Relaxed crystal structures

Li2Zr5N6 (R-3m), relaxed in r2SCAN:
{"group": "R-3m", "cell": {"a": 3.251, "c": 48.148}, "sites": [["Zr", "3a", 0, 0, 0], ["Zr", "6c", 0, 0, 0.7214], ["Zr", "6c", 0, 0, 0.4434], ["N", "6c", 0, 0, 0.3605], ["N", "6c", 0, 0, 0.0828], ["N", "6c", 0, 0, 0.8021], ["Li", "6c", 0, 0, 0.1534]]}

Li2Y2Zr5N8 (P-3m1), relaxed in r2SCAN:
{"group": "P-3m1", "cell": {"a": 3.312, "c": 21.651}, "sites": [["Zr", "1a", 0, 0, 0], ["N", "2d", "1/3", "2/3", 0.0594], ["Zr", "2d", "1/3", "2/3", 0.8802], ["N", "2c", 0, 0, 0.1815], ["Zr", "2d", "1/3", "2/3", 0.2414], ["N", "2d", "1/3", "2/3", 0.7036], ["Y", "2c", 0, 0, 0.3756], ["N", "2d", "1/3", "2/3", 0.4305], ["Li", "2d", "1/3", "2/3", 0.5279]]}

Li2Sc2Zr5N8 (P-3m1), relaxed in r2SCAN:
{"group": "P-3m1", "cell": {"a": 3.241, "c": 21.259}, "sites": [["Zr", "1a", 0, 0, 0], ["N", "2d", "1/3", "2/3", 0.0616], ["Zr", "2d", "1/3", "2/3", 0.8758], ["N", "2c", 0, 0, 0.1881], ["Zr", "2d", "1/3", "2/3", 0.2498], ["N", "2d", "1/3", "2/3", 0.6933], ["Sc", "2c", 0, 0, 0.3793], ["N", "2d", "1/3", "2/3", 0.4285], ["Li", "2d", "1/3", "2/3", 0.5296]]}

Li2Sc2ThZr4N8 (P-3m1), relaxed in r2SCAN:
{"group": "P-3m1", "cell": {"a": 3.267, "c": 21.903}, "sites": [["Th", "1a", 0, 0, 0], ["N", "2d", "1/3", "2/3", 0.0803], ["Zr", "2d", "1/3", "2/3", 0.865], ["N", "2c", 0, 0, 0.198], ["Zr", "2d", "1/3", "2/3", 0.2583], ["N", "2d", "1/3", "2/3", 0.687], ["Sc", "2c", 0, 0, 0.3834], ["N", "2d", "1/3", "2/3", 0.4308], ["Li", "2d", "1/3", "2/3", 0.5285]]}

Li2Sc2Zr5N8 (P3m1), relaxed in r2SCAN:
{"group": "P3m1", "cell": {"a": 3.236, "c": 21.256}, "sites": [["Zr", "1a", 0, 0, 0], ["N", "1b", "1/3", "2/3", 0.0625], ["Zr", "1c", "2/3", "1/3", 0.1242], ["N", "1a", 0, 0, 0.1863], ["Sc", "1b", "1/3", "2/3", 0.2469], ["N", "1c", "2/3", "1/3", 0.3095], ["Zr", "1a", 0, 0, 0.3717], ["N", "1b", "1/3", "2/3", 0.4277], ["Li", "1c", "2/3", "1/3", 0.4715], ["Li", "1b", "1/3", "2/3", 0.5315], ["N", "1c", "2/3", "1/3", 0.5701], ["Sc", "1a", 0, 0, 0.6213], ["N", "1b", "1/3", "2/3", 0.6917], ["Zr", "1c", "2/3", "1/3", 0.75], ["N", "1a", 0, 0, 0.8117], ["Zr", "1b", "1/3", "2/3", 0.8753], ["N", "1c", "2/3", "1/3", 0.9376]]}

Li2Sc2Zr5N8 (P3m1), relaxed in PBEsol:
{"group": "P3m1", "cell": {"a": 3.213, "c": 21.128}, "sites": [["Zr", "1a", 0, 0, 0], ["N", "1b", "1/3", "2/3", 0.0624], ["Zr", "1c", "2/3", "1/3", 0.1242], ["N", "1a", 0, 0, 0.1861], ["Sc", "1b", "1/3", "2/3", 0.2466], ["N", "1c", "2/3", "1/3", 0.3089], ["Zr", "1a", 0, 0, 0.371], ["N", "1b", "1/3", "2/3", 0.4274], ["Li", "1c", "2/3", "1/3", 0.471], ["Li", "1b", "1/3", "2/3", 0.5321], ["N", "1c", "2/3", "1/3", 0.5708], ["Sc", "1a", 0, 0, 0.6223], ["N", "1b", "1/3", "2/3", 0.6919], ["Zr", "1c", "2/3", "1/3", 0.7505], ["N", "1a", 0, 0, 0.8123], ["Zr", "1b", "1/3", "2/3", 0.8755], ["N", "1c", "2/3", "1/3", 0.9378]]}

Li4Zr9N12 (C2/m), relaxed in r2SCAN:
{"group": "C2/m", "cell": {"a": 5.635, "b": 9.767, "c": 10.8, "beta": 97.97}, "sites": [["Zr", "2a", 0, 0, 0], ["Zr", "4g", 0, 0.3323, 0], ["N", "4i", 0.7005, 0, 0.125], ["N", "8j", 0.6995, 0.3327, 0.1248], ["Zr", "4i", 0.4036, 0, 0.2514], ["Zr", "8j", 0.3984, 0.3348, 0.2569], ["N", "4i", 0.1011, 0, 0.3501], ["N", "8j", 0.0888, 0.3295, 0.3565], ["Li", "8j", 0.7801, 0.36, 0.4632]]}

NaCeZr2N4 (R-3m), relaxed in PBEsol:
{"group": "R-3m", "cell": {"a": 3.309, "c": 33.96}, "sites": [["Ce", "3a", 0, 0, 0], ["Na", "3b", 0, 0, 0.5], ["Zr", "6c", 0, 0, 0.7533], ["N", "6c", 0, 0, 0.3785], ["N", "6c", 0, 0, 0.115]]}

Li2Sc3Zr5N9 (Pm), relaxed in r2SCAN:
{"group": "Pm", "cell": {"a": 5.59, "b": 3.23, "c": 23.935, "beta": 94.5}, "sites": [["Li", "1a", 0.3067, 0, 0.92], ["Li", "1b", 0.8053, 0.5, 0.9208], ["N", "1a", 0.6513, 0, 0.9557], ["N", "1b", 0.1509, 0.5, 0.9554], ["Sc", "1a", 0.0002, 0, 0.0008], ["Sc", "1b", 0.4996, 0.5, 0.0008], ["N", "1a", 0.3539, 0, 0.064], ["N", "1b", 0.8542, 0.5, 0.064], ["Zr", "1a", 0.7052, 0, 0.1158], ["Zr", "1b", 0.2055, 0.5, 0.1158], ["N", "1a", 0.0568, 0, 0.1709], ["N", "1b", 0.5571, 0.5, 0.1709], ["Zr", "1a", 0.4086, 0, 0.227], ["Zr", "1b", 0.9103, 0.5, 0.2276], ["N", "1a", 0.7632, 0, 0.2834], ["N", "1b", 0.2598, 0.5, 0.2835], ["Sc", "1a", 0.1115, 0, 0.3376], ["Zr", "1b", 0.6134, 0.5, 0.3382], ["N", "1a", 0.4638, 0, 0.3926], ["N", "1b", 0.9634, 0.5, 0.3927], ["Sc", "1a", 0.8144, 0, 0.4474], ["Zr", "1b", 0.3145, 0.5, 0.4472], ["N", "1a", 0.1655, 0, 0.502], ["N", "1b", 0.6658, 0.5, 0.502], ["Sc", "1a", 0.518, 0, 0.5572], ["Zr", "1b", 0.0154, 0.5, 0.557], ["N", "1a", 0.8664, 0, 0.6118], ["N", "1b", 0.3695, 0.5, 0.6118], ["Zr", "1a", 0.2199, 0, 0.6671], ["Zr", "1b", 0.72, 0.5, 0.6665], ["N", "1a", 0.5717, 0, 0.7228], ["N", "1b", 0.0735, 0.5, 0.7219], ["Sc", "1a", 0.9244, 0, 0.7804], ["Zr", "1b", 0.4292, 0.5, 0.782], ["N", "1a", 0.2783, 0, 0.8285], ["N", "1b", 0.7717, 0.5, 0.8281], ["Li", "1a", 0.6281, 0, 0.8676], ["Li", "1b", 0.115, 0.5, 0.8666]]}

Li2Sc3Zr5N9 (P2/m), relaxed in r2SCAN:
{"group": "P2/m", "cell": {"a": 5.595, "b": 3.232, "c": 23.961, "beta": 94.49}, "sites": [["N", "1a", 0, 0, 0], ["N", "1e", 0.5, 0.5, 0], ["Sc", "2m", 0.3519, 0, 0.055], ["Zr", "2n", 0.8497, 0.5, 0.0544], ["N", "2m", 0.7005, 0, 0.1093], ["N", "2n", 0.2038, 0.5, 0.1092], ["Zr", "2m", 0.0547, 0, 0.1654], ["Zr", "2n", 0.5534, 0.5, 0.1646], ["N", "2m", 0.4066, 0, 0.2214], ["N", "2n", 0.9064, 0.5, 0.2215], ["Zr", "2m", 0.7589, 0, 0.2769], ["Zr", "2n", 0.2584, 0.5, 0.277], ["N", "2m", 0.1093, 0, 0.3278], ["N", "2n", 0.609, 0.5, 0.3278], ["Sc", "2m", 0.4639, 0, 0.3924], ["Sc", "2n", 0.9638, 0.5, 0.3924], ["N", "2m", 0.8121, 0, 0.4363], ["N", "2n", 0.312, 0.5, 0.4363], ["Li", "2m", 0.1579, 0, 0.4736], ["Li", "2n", 0.6578, 0.5, 0.4736]]}

Li4Sc7Zr10N19 (P-3m1), relaxed in r2SCAN:
{"group": "P-3m1", "cell": {"a": 3.23, "c": 50.346}, "sites": [["Sc", "1a", 0, 0, 0], ["N", "2d", "1/3", "2/3", 0.0257], ["Zr", "2d", "1/3", "2/3", 0.9481], ["N", "2c", 0, 0, 0.0787], ["Zr", "2d", "1/3", "2/3", 0.105], ["N", "2d", "1/3", "2/3", 0.8709], ["Sc", "2c", 0, 0, 0.1598], ["N", "2d", "1/3", "2/3", 0.1806], ["Li", "2d", "1/3", "2/3", 0.8017], ["Li", "2d", "1/3", "2/3", 0.2234], ["N", "2d", "1/3", "2/3", 0.7589], ["Sc", "2c", 0, 0, 0.2619], ["N", "2d", "1/3", "2/3", 0.2925], ["Zr", "2d", "1/3", "2/3", 0.6833], ["N", "2c", 0, 0, 0.343], ["Zr", "2d", "1/3", "2/3", 0.3697], ["N", "2d", "1/3", "2/3", 0.604], ["Sc", "2c", 0, 0, 0.4216], ["N", "2d", "1/3", "2/3", 0.4476], ["Zr", "2d", "1/3", "2/3", 0.5262], ["N", "1b", 0, 0, 0.5]]}

Li4Sc7Zr10N19 (P3m1), relaxed in r2SCAN:
{"group": "P3m1", "cell": {"a": 3.228, "c": 50.319}, "sites": [["Sc", "1a", 0, 0, 0], ["N", "1b", "1/3", "2/3", 0.0257], ["Zr", "1c", "2/3", "1/3", 0.052], ["N", "1a", 0, 0, 0.0787], ["Zr", "1b", "1/3", "2/3", 0.105], ["N", "1c", "2/3", "1/3", 0.1292], ["Sc", "1a", 0, 0, 0.1599], ["N", "1b", "1/3", "2/3", 0.1807], ["Li", "1c", "2/3", "1/3", 0.1985], ["Li", "1b", "1/3", "2/3", 0.2236], ["N", "1c", "2/3", "1/3", 0.2412], ["Sc", "1a", 0, 0, 0.2621], ["N", "1b", "1/3", "2/3", 0.2927], ["Zr", "1c", "2/3", "1/3", 0.3169], ["N", "1a", 0, 0, 0.3432], ["Zr", "1b", "1/3", "2/3", 0.3699], ["N", "1c", "2/3", "1/3", 0.3963], ["Sc", "1a", 0, 0, 0.4218], ["N", "1b", "1/3", "2/3", 0.4479], ["Zr", "1c", "2/3", "1/3", 0.4741], ["N", "1a", 0, 0, 0.5003], ["Zr", "1b", "1/3", "2/3", 0.5266], ["N", "1c", "2/3", "1/3", 0.5527], ["Sc", "1a", 0, 0, 0.5786], ["N", "1b", "1/3", "2/3", 0.6046], ["Zr", "1c", "2/3", "1/3", 0.6306], ["N", "1a", 0, 0, 0.6567], ["Sc", "1b", "1/3", "2/3", 0.6823], ["N", "1c", "2/3", "1/3", 0.7088], ["Zr", "1a", 0, 0, 0.7351], ["N", "1b", "1/3", "2/3", 0.7587], ["Li", "1c", "2/3", "1/3", 0.7773], ["Li", "1b", "1/3", "2/3", 0.8027], ["N", "1c", "2/3", "1/3", 0.819], ["Sc", "1a", 0, 0, 0.8407], ["N", "1b", "1/3", "2/3", 0.8704], ["Zr", "1c", "2/3", "1/3", 0.8951], ["N", "1a", 0, 0, 0.9213], ["Zr", "1b", "1/3", "2/3", 0.9479], ["N", "1c", "2/3", "1/3", 0.9742]]}

Li2Sc3Zr5N9 (Pm), relaxed in r2SCAN:
{"group": "Pm", "cell": {"a": 7.162, "b": 4.498, "c": 7.191, "beta": 90.17}, "sites": [["Li", "1a", 0, 0, 0], ["Li", "1b", 0.4973, 0.5, 0.4913], ["Zr", "1a", 0.2018, 0, 0.3891], ["Zr", "1a", 0.7988, 0, 0.6051], ["Zr", "1a", 0.6067, 0, 0.2027], ["Zr", "1a", 0.3902, 0, 0.7936], ["Zr", "1b", 0.6872, 0.5, 0.8876], ["Sc", "1b", 0.307, 0.5, 0.1074], ["Sc", "1b", 0.1102, 0.5, 0.6852], ["Sc", "1b", 0.8903, 0.5, 0.3117], ["N", "1a", 0.4986, 0, 0.4979], ["N", "1b", 0.1873, 0.5, 0.3891], ["N", "1b", 0.8105, 0.5, 0.6057], ["N", "1b", 0.6051, 0.5, 0.188], ["N", "1b", 0.3928, 0.5, 0.8104], ["N", "1a", 0.6929, 0, 0.897], ["N", "1a", 0.308, 0, 0.1012], ["N", "1a", 0.1029, 0, 0.6857], ["N", "1a", 0.8951, 0, 0.3074]]}
